Relaxed structures from a DFT study of Ti(HBr)NBr adsorbed on N/Ti-terminated TiN(100)

They can include metastable forms and reference structures, such as a clean host or a free molecule. Learned potentials proposed many of the starting structures, and made any amorphous part.

A slab (Br2HN49Ti49, net moment 0.9 μB), relaxed in rev-vdW-DF2 with the first 48 atoms held:
101
Lattice="10.7848 0 0 -4.148 9.9552 0 0 0 25" pbc="T T F"
N 0.01 0 6
Ti 2.084 0.415 6
N 4.158 0.83 6
Ti 6.232 1.244 6
N 8.306 1.659 6
Ti -0.405 2.074 6
N 1.669 2.489 6
Ti 3.743 2.904 6
N 5.817 3.318 6
Ti 7.891 3.733 6
N -0.82 4.148 6
Ti 1.254 4.563 6
N 3.328 4.978 6
Ti 5.402 5.392 6
N 7.476 5.807 6
Ti -1.234 6.222 6
N 0.84 6.637 6
Ti 2.914 7.052 6
N 4.988 7.466 6
Ti 7.062 7.881 6
N -1.649 8.296 6
Ti 0.425 8.711 6
N 2.499 9.126 6
Ti 4.573 9.54 6
Ti 0.01 0 8.115
N 2.084 0.415 8.115
Ti 4.158 0.83 8.115
N 6.232 1.244 8.115
Ti 8.306 1.659 8.115
N -0.405 2.074 8.115
Ti 1.669 2.489 8.115
N 3.743 2.904 8.115
Ti 5.817 3.318 8.115
N 7.891 3.733 8.115
Ti -0.82 4.148 8.115
N 1.254 4.563 8.115
Ti 3.328 4.978 8.115
N 5.402 5.392 8.115
Ti 7.476 5.807 8.115
N -1.234 6.222 8.115
Ti 0.84 6.637 8.115
N 2.914 7.052 8.115
Ti 4.988 7.466 8.115
N 7.062 7.881 8.115
Ti -1.649 8.296 8.115
N 0.425 8.711 8.115
Ti 2.499 9.126 8.115
N 4.573 9.54 8.115
Ti 2.067 0.411 10.226
N 4.161 0.829 10.241
Ti 6.261 1.214 10.233
Ti -0.418 2.056 10.234
N 1.668 2.487 10.237
Ti 3.747 2.894 10.207
N 5.817 3.312 10.241
Ti 7.893 3.717 10.229
N -0.82 4.147 10.238
Ti 1.253 4.557 10.211
N 3.326 4.979 10.238
Ti 5.402 5.404 10.212
N 7.476 5.808 10.238
Ti -1.242 6.223 10.209
N 0.838 6.635 10.238
Ti 2.919 7.086 10.214
Ti 7.038 7.897 10.224
N -1.646 8.296 10.24
Ti 0.457 8.72 10.21
N 6.636 9.953 10.248
N 8.306 1.657 10.251
N 4.985 7.473 10.254
N 2.502 9.127 10.275
Ti 4.556 9.547 10.339
Ti 4.143 0.842 12.231
Ti 1.674 2.504 12.228
Ti 5.794 3.332 12.226
Ti -0.804 4.165 12.23
Ti 3.311 4.96 12.223
Ti 7.49 5.803 12.229
Ti 0.835 6.617 12.226
Ti -1.644 8.276 12.223
Ti 0.104 0.011 12.287
N 6.207 1.271 12.345
Ti 8.299 1.758 12.31
N 2.899 7.008 12.319
Ti 5.004 7.38 12.281
N 2.108 0.418 12.363
N -0.389 2.09 12.366
N 3.743 2.904 12.375
N 7.884 3.765 12.357
N 1.256 4.563 12.379
N 5.398 5.386 12.385
N -1.235 6.221 12.377
N 7.073 7.873 12.376
N 0.395 8.7 12.358
N 4.578 9.553 12.457
Ti 2.404 9.091 12.563
N 2.73 9.043 14.419
Ti 4.396 9.53 14.392
Br 8.492 2.096 15.218
Br 0.391 0.01 15.293
H 10.086 1.247 15.386

A slab (Br2HN49Ti49), relaxed in rev-vdW-DF2 with the first 48 atoms held:
101
Lattice="10.7848 0 0 -4.148 9.9552 0 0 0 25" pbc="T T F"
N 0.01 0 6
Ti 2.084 0.415 6
N 4.158 0.83 6
Ti 6.232 1.244 6
N 8.306 1.659 6
Ti -0.405 2.074 6
N 1.669 2.489 6
Ti 3.743 2.904 6
N 5.817 3.318 6
Ti 7.891 3.733 6
N -0.82 4.148 6
Ti 1.254 4.563 6
N 3.328 4.978 6
Ti 5.402 5.392 6
N 7.476 5.807 6
Ti -1.234 6.222 6
N 0.84 6.637 6
Ti 2.914 7.052 6
N 4.988 7.466 6
Ti 7.062 7.881 6
N -1.649 8.296 6
Ti 0.425 8.711 6
N 2.499 9.126 6
Ti 4.573 9.54 6
Ti 0.01 0 8.115
N 2.084 0.415 8.115
Ti 4.158 0.83 8.115
N 6.232 1.244 8.115
Ti 8.306 1.659 8.115
N -0.405 2.074 8.115
Ti 1.669 2.489 8.115
N 3.743 2.904 8.115
Ti 5.817 3.318 8.115
N 7.891 3.733 8.115
Ti -0.82 4.148 8.115
N 1.254 4.563 8.115
Ti 3.328 4.978 8.115
N 5.402 5.392 8.115
Ti 7.476 5.807 8.115
N -1.234 6.222 8.115
Ti 0.84 6.637 8.115
N 2.914 7.052 8.115
Ti 4.988 7.466 8.115
N 7.062 7.881 8.115
Ti -1.649 8.296 8.115
N 0.425 8.711 8.115
Ti 2.499 9.126 8.115
N 4.573 9.54 8.115
Ti 2.093 0.421 10.208
N 4.16 0.828 10.239
Ti -0.406 2.076 10.221
N 1.672 2.49 10.24
Ti 3.765 2.888 10.235
Ti 7.874 3.73 10.222
N -0.82 4.148 10.238
Ti 1.259 4.555 10.211
N 3.327 4.983 10.248
Ti 5.404 5.376 10.23
N 7.474 5.807 10.238
Ti -1.238 6.216 10.212
N 0.84 6.636 10.241
Ti 2.909 7.091 10.217
N 4.985 7.465 10.241
Ti 7.05 7.876 10.21
N -1.647 8.294 10.241
Ti 0.461 8.733 10.224
Ti 4.529 9.536 10.216
N -4.146 9.951 10.239
Ti 6.217 1.225 10.302
N 8.3 1.658 10.251
N 5.817 3.31 10.256
N 2.499 9.131 10.27
Ti 8.379 1.677 12.242
Ti 1.65 2.498 12.236
Ti -0.817 4.161 12.228
Ti 3.314 4.966 12.235
Ti 7.485 5.814 12.233
Ti 0.83 6.638 12.231
Ti 5 7.455 12.232
Ti -1.668 8.269 12.227
Ti -4.127 9.944 12.223
Ti 4.062 0.805 12.274
Ti 5.822 3.405 12.318
N 7.91 3.74 12.336
N 0.398 8.674 12.331
N 4.598 9.537 12.331
N 2.066 0.404 12.384
N -0.406 2.072 12.389
N 3.722 2.916 12.376
N 1.254 4.564 12.376
N 5.397 5.411 12.374
N -1.233 6.221 12.379
N 2.913 7.035 12.366
N 7.06 7.882 12.377
N 6.202 1.257 12.45
Ti 2.534 9.077 12.641
Ti 5.832 1.053 14.42
N 2.491 9.442 14.46
Br 6.27 3.436 15.156
Br 3.515 0.627 15.538
H 3.633 0.586 17.06

A slab (Br2HN49Ti49, net moment 0.9 μB), relaxed in rev-vdW-DF2 with the first 48 atoms held:
101
Lattice="10.7848 0 0 -4.148 9.9552 0 0 0 25" pbc="T T F"
N 0.01 0 6
Ti 2.084 0.415 6
N 4.158 0.83 6
Ti 6.232 1.244 6
N 8.306 1.659 6
Ti -0.405 2.074 6
N 1.669 2.489 6
Ti 3.743 2.904 6
N 5.817 3.318 6
Ti 7.891 3.733 6
N -0.82 4.148 6
Ti 1.254 4.563 6
N 3.328 4.978 6
Ti 5.402 5.392 6
N 7.476 5.807 6
Ti -1.234 6.222 6
N 0.84 6.637 6
Ti 2.914 7.052 6
N 4.988 7.466 6
Ti 7.062 7.881 6
N -1.649 8.296 6
Ti 0.425 8.711 6
N 2.499 9.126 6
Ti 4.573 9.54 6
Ti 0.01 0 8.115
N 2.084 0.415 8.115
Ti 4.158 0.83 8.115
N 6.232 1.244 8.115
Ti 8.306 1.659 8.115
N -0.405 2.074 8.115
Ti 1.669 2.489 8.115
N 3.743 2.904 8.115
Ti 5.817 3.318 8.115
N 7.891 3.733 8.115
Ti -0.82 4.148 8.115
N 1.254 4.563 8.115
Ti 3.328 4.978 8.115
N 5.402 5.392 8.115
Ti 7.476 5.807 8.115
N -1.234 6.222 8.115
Ti 0.84 6.637 8.115
N 2.914 7.052 8.115
Ti 4.988 7.466 8.115
N 7.062 7.881 8.115
Ti -1.649 8.296 8.115
N 0.425 8.711 8.115
Ti 2.499 9.126 8.115
N 4.573 9.54 8.115
N 0.011 0 10.238
Ti 2.107 0.399 10.224
N 4.16 0.819 10.248
Ti 6.22 1.226 10.234
N 8.305 1.659 10.238
Ti -0.402 2.067 10.209
N 1.667 2.492 10.239
Ti 3.746 2.887 10.226
N 5.816 3.316 10.237
Ti 7.887 3.729 10.211
N -0.821 4.146 10.237
Ti 1.251 4.596 10.21
N 3.327 4.98 10.241
Ti 5.392 5.392 10.207
N 7.478 5.806 10.238
Ti -1.204 6.24 10.213
Ti 2.874 7.067 10.233
N 4.982 7.463 10.241
Ti 7.072 7.886 10.212
Ti 4.557 9.536 10.229
N 0.839 6.64 10.275
N -1.642 8.296 10.254
Ti 0.438 8.698 10.339
N 2.497 9.125 10.251
Ti 0.001 0.012 12.229
Ti 8.316 1.68 12.23
Ti 1.649 2.486 12.223
Ti 5.829 3.329 12.228
Ti -0.836 4.136 12.226
Ti 3.346 4.969 12.231
Ti 7.467 5.784 12.223
Ti 5.01 7.45 12.226
Ti 4.132 0.92 12.287
N -1.269 6.191 12.318
N 2.947 7.038 12.345
Ti -1.735 8.278 12.281
Ti 2.593 9.157 12.31
N 2.073 0.422 12.377
N 6.24 1.265 12.366
N -0.405 2.073 12.377
N 3.737 2.927 12.364
N 7.891 3.734 12.379
N 1.256 4.53 12.358
N 5.403 5.392 12.375
N 7.058 7.874 12.385
N 4.605 9.546 12.357
N 0.435 8.72 12.458
Ti 0.843 6.536 12.561
N 0.671 6.816 14.418
Ti 0.487 8.54 14.394
Br 2.829 9.46 15.219
Br 4.019 1.182 15.297
H 5.568 0.655 15.398

A slab (Br2HN49Ti49), relaxed in rev-vdW-DF2 with the first 48 atoms held:
101
Lattice="10.7848 0 0 -4.148 9.9552 0 0 0 25" pbc="T T F"
N 0.01 0 6
Ti 2.084 0.415 6
N 4.158 0.83 6
Ti 6.232 1.244 6
N 8.306 1.659 6
Ti -0.405 2.074 6
N 1.669 2.489 6
Ti 3.743 2.904 6
N 5.817 3.318 6
Ti 7.891 3.733 6
N -0.82 4.148 6
Ti 1.254 4.563 6
N 3.328 4.978 6
Ti 5.402 5.392 6
N 7.476 5.807 6
Ti -1.234 6.222 6
N 0.84 6.637 6
Ti 2.914 7.052 6
N 4.988 7.466 6
Ti 7.062 7.881 6
N -1.649 8.296 6
Ti 0.425 8.711 6
N 2.499 9.126 6
Ti 4.573 9.54 6
Ti 0.01 0 8.115
N 2.084 0.415 8.115
Ti 4.158 0.83 8.115
N 6.232 1.244 8.115
Ti 8.306 1.659 8.115
N -0.405 2.074 8.115
Ti 1.669 2.489 8.115
N 3.743 2.904 8.115
Ti 5.817 3.318 8.115
N 7.891 3.733 8.115
Ti -0.82 4.148 8.115
N 1.254 4.563 8.115
Ti 3.328 4.978 8.115
N 5.402 5.392 8.115
Ti 7.476 5.807 8.115
N -1.234 6.222 8.115
Ti 0.84 6.637 8.115
N 2.914 7.052 8.115
Ti 4.988 7.466 8.115
N 7.062 7.881 8.115
Ti -1.649 8.296 8.115
N 0.425 8.711 8.115
Ti 2.499 9.126 8.115
N 4.573 9.54 8.115
N 0.009 -0.001 10.237
Ti 2.08 0.428 10.226
N 4.158 0.835 10.243
Ti 6.229 1.254 10.21
N 8.306 1.662 10.237
Ti -0.391 2.081 10.222
Ti 3.72 2.931 10.233
N 5.813 3.319 10.242
Ti 7.894 3.733 10.215
Ti 5.367 5.382 10.212
N 7.472 5.809 10.238
Ti -1.213 6.22 10.216
Ti 2.905 7.019 10.216
N 4.988 7.469 10.238
Ti 7.068 7.885 10.211
N -1.649 8.298 10.237
Ti 0.423 8.7 10.213
N 2.499 9.124 10.241
Ti 4.573 9.548 10.212
N 1.671 2.491 10.257
N -0.81 4.152 10.251
Ti 1.285 4.562 10.33
N 3.329 4.977 10.276
N 0.842 6.628 10.26
Ti 4.175 0.819 12.23
Ti 8.304 1.65 12.228
Ti 5.832 3.307 12.233
Ti -0.895 4.14 12.243
Ti 7.475 5.824 12.222
Ti 4.992 7.487 12.227
Ti -1.664 8.302 12.23
Ti 2.51 9.142 12.227
Ti 6.633 9.947 12.231
N -0.426 2.066 12.343
Ti 1.667 2.4 12.322
N 3.767 2.881 12.339
Ti 0.816 6.702 12.287
N 2.926 7.096 12.32
N 2.089 0.392 12.359
N 6.231 1.245 12.376
N 7.887 3.735 12.386
N 5.434 5.404 12.356
N -1.255 6.227 12.368
N 7.06 7.883 12.377
N 0.427 8.716 12.387
N 4.57 9.543 12.379
N 1.25 4.556 12.476
Ti 3.417 5.005 12.544
N 3.15 5.044 14.419
Ti 1.476 4.645 14.464
Br 1.389 2.234 15.126
Br 0.144 6.553 15.613
H 0.322 6.552 17.146

A slab (Br2HN49Ti49, net moment 0.9 μB), relaxed in rev-vdW-DF2 with the first 48 atoms held:
101
Lattice="10.7848 0 0 -4.148 9.9552 0 0 0 25" pbc="T T F"
N 0.01 0 6
Ti 2.084 0.415 6
N 4.158 0.83 6
Ti 6.232 1.244 6
N 8.306 1.659 6
Ti -0.405 2.074 6
N 1.669 2.489 6
Ti 3.743 2.904 6
N 5.817 3.318 6
Ti 7.891 3.733 6
N -0.82 4.148 6
Ti 1.254 4.563 6
N 3.328 4.978 6
Ti 5.402 5.392 6
N 7.476 5.807 6
Ti -1.234 6.222 6
N 0.84 6.637 6
Ti 2.914 7.052 6
N 4.988 7.466 6
Ti 7.062 7.881 6
N -1.649 8.296 6
Ti 0.425 8.711 6
N 2.499 9.126 6
Ti 4.573 9.54 6
Ti 0.01 0 8.115
N 2.084 0.415 8.115
Ti 4.158 0.83 8.115
N 6.232 1.244 8.115
Ti 8.306 1.659 8.115
N -0.405 2.074 8.115
Ti 1.669 2.489 8.115
N 3.743 2.904 8.115
Ti 5.817 3.318 8.115
N 7.891 3.733 8.115
Ti -0.82 4.148 8.115
N 1.254 4.563 8.115
Ti 3.328 4.978 8.115
N 5.402 5.392 8.115
Ti 7.476 5.807 8.115
N -1.234 6.222 8.115
Ti 0.84 6.637 8.115
N 2.914 7.052 8.115
Ti 4.988 7.466 8.115
N 7.062 7.881 8.115
Ti -1.649 8.296 8.115
N 0.425 8.711 8.115
Ti 2.499 9.126 8.115
N 4.573 9.54 8.115
Ti 2.095 0.419 10.212
Ti -0.421 2.069 10.229
N 1.67 2.489 10.238
Ti 3.767 2.888 10.224
N 5.819 3.308 10.248
Ti 7.879 3.714 10.234
N -0.82 4.148 10.239
Ti 1.258 4.556 10.209
N 3.327 4.981 10.239
Ti 5.405 5.375 10.226
N 7.476 5.805 10.237
Ti -1.239 6.218 10.211
N 0.839 6.634 10.238
Ti 2.91 7.084 10.21
N 4.986 7.468 10.241
Ti 7.052 7.882 10.207
N -1.647 8.295 10.238
Ti 0.455 8.729 10.213
Ti 4.533 9.556 10.232
N -4.144 9.952 10.241
N 4.165 0.83 10.254
Ti 6.245 1.231 10.339
N 8.304 1.659 10.251
N 2.498 9.129 10.275
Ti 1.66 2.501 12.229
Ti -0.809 4.169 12.23
Ti 3.308 4.975 12.223
Ti 7.489 5.818 12.227
Ti 0.823 6.625 12.226
Ti 5.005 7.458 12.23
Ti -1.659 8.273 12.223
Ti -4.116 9.939 12.226
Ti 4.072 0.812 12.281
Ti 8.399 1.692 12.31
Ti 5.791 3.409 12.287
N 0.39 8.68 12.318
N 4.606 9.527 12.345
N 2.08 0.408 12.385
N -0.372 2.08 12.357
N 3.732 2.911 12.376
N 7.899 3.754 12.366
N 1.254 4.562 12.378
N 5.396 5.416 12.363
N -1.235 6.223 12.379
N 2.915 7.02 12.358
N 7.062 7.881 12.375
N 6.242 1.254 12.457
Ti 2.503 9.025 12.562
Ti 6.293 1.075 14.393
N 2.33 9.306 14.419
Br 8.637 1.996 15.218
Br 5.678 3.672 15.289
H 7.235 3.142 15.39
